Relaxed structures from a DFT study of a free-standing (011) film of 8 cation layers cut from polar orthorhombic (Pca21) ZrO2; polar axis c, with 3 H2O taken up on each face per 38 Å² cell

They can include metastable forms, forms that only their symmetry keeps from distorting, and reference structures, such as a clean host or a free molecule. Many lattices were held, and may come from another functional. Learned potentials proposed many of the starting structures, and made any amorphous part.

A film (12 H, 38 O and 16 Zr atoms), relaxed in r2SCAN+rVV10:
66
Lattice="5.2732 0 0 0 7.1749 0 0 0 31.4" pbc="T T F"
H 0.328 3.367 6.99
H 4.518 5.76 7.474
H 1.329 5.648 7.556
O 0.346 4.006 7.706
O 1.572 6.591 7.705
H 2.581 6.601 7.782
O 4.149 6.469 8.025
H 3.429 1.778 8.477
H 3.592 5.108 9.014
O 4.067 1.748 9.199
O 1.415 1.746 9.421
Zr 0.249 0.045 9.462
Zr 0.24 3.447 9.73
O 3.541 4.456 9.746
O 0.901 5.326 9.962
O 4.06 6.982 10.982
Zr 2.833 1.693 11.121
O 1.417 0.122 11.351
Zr 2.499 5.448 11.377
O 4.569 2.771 11.475
O 1.762 3.406 11.525
O 3.856 5.124 12.897
Zr 5.118 7.084 12.987
O 3.334 1.087 13.106
O 1.224 5.418 13.09
Zr 0.175 3.564 13.211
O 0.752 1.578 13.607
O 4.148 3.347 14.76
Zr 2.536 1.735 14.934
O 1.531 3.598 14.871
Zr 2.84 5.237 14.877
O 4.578 6.524 14.908
O 1.926 6.947 15.362
O 3.835 1.546 16.539
O 1.21 1.799 16.684
Zr 5.156 3.427 16.724
Zr 0.17 7.14 16.706
O 3.412 4.712 16.769
O 0.799 5.168 17.109
O 4.1 6.909 18.29
O 1.442 0.012 18.497
Zr 2.802 1.638 18.461
O 4.556 2.877 18.589
Zr 2.499 5.339 18.578
O 1.879 3.362 18.899
O 3.878 5.14 20.138
Zr 5.147 7.011 20.147
O 1.209 5.398 20.304
O 3.378 1.039 20.356
Zr 0.164 3.524 20.438
O 0.798 1.518 20.757
O 4.018 3.225 21.845
O 1.508 3.579 22.033
Zr 2.504 1.784 22.133
Zr 2.912 5.061 22.094
O 4.663 6.461 22.184
H 1.005 6.714 22.648
O 1.97 6.892 22.571
H 4.433 7.173 22.844
O 3.876 1.301 23.7
H 0.148 1.708 23.93
O 1.129 1.922 24.033
O 3.132 4.713 24.043
H 1.157 2.869 24.228
H 3.461 0.795 24.409
H 3.722 4.05 24.41

A film (12 H, 38 O and 16 Zr atoms), relaxed in r2SCAN+rVV10:
66
Lattice="5.2732 0 0 0 7.1749 0 0 0 31.4" pbc="T T F"
H 0.322 3.371 6.98
H 1.32 5.65 7.547
H 4.509 5.764 7.461
O 0.338 4.01 7.696
O 1.563 6.593 7.695
H 2.572 6.604 7.772
O 4.14 6.472 8.014
H 3.42 1.781 8.465
H 3.585 5.11 9.002
O 4.058 1.752 9.188
O 1.406 1.75 9.409
Zr 0.239 0.049 9.45
Zr 0.231 3.45 9.72
O 3.532 4.458 9.734
O 0.89 5.328 9.951
O 4.05 6.986 10.968
Zr 2.824 1.696 11.11
O 1.407 0.125 11.338
Zr 2.49 5.453 11.362
O 4.56 2.772 11.464
O 1.753 3.41 11.514
O 3.851 5.129 12.88
Zr 5.108 7.088 12.975
O 3.322 1.085 13.093
O 1.219 5.423 13.08
Zr 0.167 3.568 13.2
O 0.741 1.582 13.594
O 4.134 3.348 14.742
Zr 2.827 5.243 14.849
Zr 2.521 1.737 14.92
O 1.518 3.602 14.861
O 4.566 6.528 14.894
O 1.914 6.948 15.352
O 3.815 1.55 16.524
O 1.194 1.801 16.673
Zr 5.138 3.424 16.714
O 3.398 4.721 16.746
Zr 0.152 7.143 16.702
O 0.774 5.168 17.1
O 4.092 6.932 18.289
Zr 2.781 1.643 18.449
O 1.435 0.008 18.48
Zr 2.49 5.346 18.537
O 4.537 2.869 18.576
O 1.858 3.374 18.885
O 3.877 5.129 20.071
Zr 5.136 7.016 20.167
O 1.239 5.417 20.32
O 3.344 1.04 20.361
Zr 0.138 3.538 20.43
O 0.77 1.531 20.729
O 3.969 3.284 21.833
O 1.456 3.561 22.022
Zr 2.816 5.099 21.993
Zr 2.505 1.811 22.123
O 4.572 6.383 22.105
O 1.916 6.946 22.602
H 4.538 7.061 22.811
H 1.633 6.856 23.52
O 3.921 1.373 23.676
H 0.16 1.772 23.903
O 2.918 4.85 24.002
O 1.156 1.92 24.057
H 1.243 2.855 24.295
H 3.568 0.874 24.42
H 3.596 4.3 24.402

A film (12 H, 38 O and 16 Zr atoms), relaxed in r2SCAN+rVV10:
66
Lattice="5.2732 0 0 0 7.1749 0 0 0 31.6" pbc="T T F"
H 4.937 7.023 7.024
H 3.654 3.301 7.079
O 2.764 3.016 7.336
H 1.114 3.607 7.348
H 0.173 4.876 7.62
O 0.221 3.869 7.676
O 0.014 6.511 7.756
H 2.925 2.368 8.05
H 3.101 4.458 8.947
O 1.412 1.735 9.537
O 4.106 1.68 9.477
Zr 0.182 0.071 9.668
O 3.617 4.594 9.753
Zr 0.192 3.368 9.949
O 0.983 5.28 9.959
Zr 2.866 1.653 11.191
O 4.063 6.918 11.192
O 1.425 0.087 11.47
Zr 2.477 5.405 11.475
O 1.713 3.373 11.598
O 4.46 2.948 11.658
O 3.792 5.14 13.087
O 3.354 1.126 13.239
O 1.18 5.39 13.196
Zr 5.101 7.066 13.17
Zr 0.145 3.571 13.383
O 0.747 1.588 13.718
O 4.14 3.354 14.935
O 1.522 3.594 15.028
Zr 2.812 5.234 15.035
Zr 2.525 1.732 15.058
O 4.548 6.535 15.076
O 1.886 6.955 15.467
O 3.811 1.544 16.688
O 1.192 1.796 16.832
Zr 5.144 3.43 16.885
O 3.404 4.725 16.931
Zr 0.152 7.148 16.866
O 0.794 5.176 17.245
O 4.082 6.915 18.446
Zr 2.782 1.64 18.601
O 1.424 0.014 18.652
O 4.532 2.88 18.743
Zr 2.48 5.34 18.733
O 1.85 3.364 19.04
O 3.854 5.142 20.294
Zr 5.124 7.015 20.305
O 3.355 1.046 20.506
O 1.183 5.398 20.456
Zr 0.141 3.526 20.592
O 0.774 1.521 20.911
O 3.999 3.23 22.002
O 1.488 3.581 22.183
Zr 2.483 1.786 22.281
Zr 2.889 5.064 22.252
O 4.637 6.465 22.341
O 1.946 6.896 22.721
H 0.981 6.719 22.802
H 4.406 0.003 23.002
O 3.85 1.303 23.853
H 0.123 1.709 24.08
O 1.103 1.926 24.181
O 3.102 4.716 24.2
H 1.127 2.875 24.368
H 3.432 0.801 24.563
H 3.686 4.053 24.576
